Relaxed surfaces of ZnFe3 (Fm-3m)

Miller indices refer to the conventional cell with roughly a = 5.8 Å. A slab's termination, or an adsorbate's site, needn't be the most stable one. Unless it was free, the lattice is the bulk crystal's, which may come from another functional.

A (110) slab (18 Fe and 6 Zn atoms, net moment 48.1 μB), relaxed in r2SCAN:
24
Lattice="4.0964 0 0 0 5.7932 0 0 0 24.381" pbc="T T F"
Zn 0 0 6.964
Fe 2.048 1.454 7.151
Fe 0 2.897 7.153
Fe 2.048 4.339 7.151
Fe 2.048 0 9.137
Fe 0 1.449 9.072
Fe 0 4.345 9.072
Zn 2.048 2.897 9.211
Zn 0 0 11.117
Fe 0 2.897 11.15
Fe 2.048 1.437 11.214
Fe 2.048 4.356 11.214
Fe 2.048 0 13.231
Fe 0 1.459 13.167
Fe 0 4.334 13.167
Zn 2.048 2.897 13.264
Zn 0 0 15.17
Fe 0 2.897 15.244
Fe 2.048 1.448 15.309
Fe 2.048 4.345 15.309
Fe 2.048 0 17.228
Fe 0 1.443 17.23
Fe 0 4.35 17.23
Zn 2.048 2.897 17.417

A (311) slab (36 Fe and 12 Zn atoms, net moment 96.5 μB), relaxed in r2SCAN with the first 18 atoms held:
48
Lattice="7.0952 0 0 2.3651 7.844 0 0 0 24.6203" pbc="T T F"
Zn 1.183 1.783 10.563
Zn 2.365 5.705 10.563
Fe 5.913 2.496 11
Fe 7.095 6.418 11
Fe 3.548 3.209 11.437
Fe 4.73 7.131 11.437
Fe 0 0 11.873
Fe 1.183 3.922 11.873
Zn 4.73 0.713 12.31
Zn 5.913 4.635 12.31
Fe 2.365 1.426 12.747
Fe 3.548 5.348 12.747
Fe 7.095 2.139 13.183
Fe 8.278 6.061 13.183
Fe 4.73 2.852 13.62
Fe 5.913 6.774 13.62
Zn 2.365 3.565 14.057
Zn 3.548 7.487 14.057
Zn 2.59 7.786 7.086
Fe 1.225 3.905 7.309
Fe 4.947 0.652 7.717
Fe 2.318 1.455 7.997
Fe 3.49 5.362 8.063
Fe 7.067 2.066 8.392
Fe 8.296 6.146 8.375
Zn 4.725 2.976 8.709
Zn 5.87 6.655 8.694
Fe 2.353 3.566 9.258
Fe 3.61 7.474 9.279
Fe 7.054 4.291 9.633
Fe 5.972 0.336 9.791
Fe 3.584 1.055 10.046
Fe 4.708 4.999 10.147
Fe 5.934 0.349 14.473
Fe 7.058 4.293 14.574
Fe 4.671 5.012 14.829
Fe 3.589 1.057 14.987
Fe 2.303 5.718 15.342
Fe 1.194 1.782 15.362
Zn 5.918 2.372 15.911
Zn 7.138 6.538 15.926
Fe 3.576 3.283 16.229
Fe 4.712 7.046 16.246
Fe 1.23 3.893 16.623
Fe 2.422 7.831 16.558
Fe 5.696 4.696 16.903
Fe 2.322 1.443 17.311
Zn 3.322 5.406 17.534

A (100) slab (12 Fe and 4 Zn atoms, net moment 32.8 μB), relaxed in r2SCAN with the first 8 atoms held:
16
Lattice="4.0964 0 0 0 4.0964 0 0 0 24.2781" pbc="T T F"
Fe 2.048 0 9.967
Fe 0 2.048 9.967
Fe 0 0 11.415
Zn 2.048 2.048 11.415
Fe 2.048 0 12.863
Fe 0 2.048 12.863
Zn 0 0 14.311
Fe 2.048 2.048 14.311
Fe 2.048 0 7.057
Fe 0 2.048 7.057
Zn 0 0 8.528
Fe 2.048 2.048 8.496
Fe 2.048 0 15.796
Fe 0 2.048 15.796
Fe 0 0 17.114
Zn 2.048 2.048 17.219

A (111) slab (24 Fe and 8 Zn atoms, net moment 64.7 μB), relaxed in r2SCAN with the first 10 atoms held:
32
Lattice="4.0964 0 0 0 7.0952 0 0 0 27.5188" pbc="T T F"
Fe 0 0 12.087
Fe 2.048 3.548 12.087
Fe 0 2.365 12.923
Fe 2.048 5.913 12.923
Zn 2.048 1.183 13.759
Zn 0 4.73 13.759
Fe 0 0 14.596
Fe 2.048 3.548 14.596
Fe 0 2.365 15.432
Fe 2.048 5.913 15.432
Zn 0 0.003 7.227
Fe 0 2.515 7.924
Fe 2.048 5.737 7.868
Fe 2.048 1.101 8.677
Fe 0 4.793 8.862
Fe 2.048 3.487 9.349
Fe 0 0.049 9.625
Zn 0 2.421 10.445
Zn 2.048 5.859 10.406
Fe 2.048 1.177 11.227
Fe 0 4.743 11.29
Fe 2.048 1.17 16.229
Fe 0 4.736 16.292
Zn 0 0.053 17.113
Zn 2.048 3.492 17.073
Fe 2.048 5.864 17.894
Fe 0 2.426 18.17
Fe 2.048 1.12 18.657
Fe 0 4.812 18.841
Fe 2.048 3.398 19.594
Fe 0 0.176 19.651
Zn 2.048 5.91 20.292
